Relaxed crystal structures

Lu2MgTiO6 (P21/c), relaxed in r2SCAN:
{"group": "P2_1/n", "cell": {"a": 5.206, "b": 5.537, "c": 7.588, "beta": 89.54}, "sites": [["Lu", "4e", 0.9789, 0.0696, 0.2474], ["Mg", "2c", 0, 0.5, 0], ["Ti", "2b", 0.5, 0, 0], ["O", "4e", 0.1238, 0.4511, 0.2572], ["O", "4e", 0.6826, 0.2983, 0.0674], ["O", "4e", 0.1971, 0.1869, 0.9405]]}

Lu2O3 (R-3c), relaxed in r2SCAN:
{"group": "R-3c", "cell": {"a": 5.631, "c": 14.85}, "sites": [["Lu", "12c", 0, 0, 0.3574], ["O", "18e", 0.2946, 0, 0.25]]}

Lu2MgTiO6 (C2/m), relaxed in r2SCAN:
{"group": "C2/m", "cell": {"a": 9.812, "b": 3.047, "c": 7.197, "beta": 91.13}, "sites": [["Lu", "4i", 0.2569, 0, 0.2299], ["Mg", "2a", 0, 0, 0], ["Ti", "2c", 0, 0, 0.5], ["O", "4i", 0.9186, 0, 0.2583], ["O", "4i", 0.6292, 0, 0.4388], ["O", "4i", 0.6431, 0, 0.0606]]}

Lu2MgTiO6 (P21/c), relaxed in r2SCAN:
{"group": "P2_1/c", "cell": {"a": 5.097, "b": 7.19, "c": 6.099, "beta": 107.53}, "sites": [["Lu", "4e", 0.5149, 0.2457, 0.1282], ["Mg", "2a", 0, 0, 0], ["Ti", "2c", 0, 0, 0.5], ["O", "4e", 0.8358, 0.2534, 0.9592], ["O", "4e", 0.2669, 0.0631, 0.332], ["O", "4e", 0.2787, 0.0608, 0.8053]]}
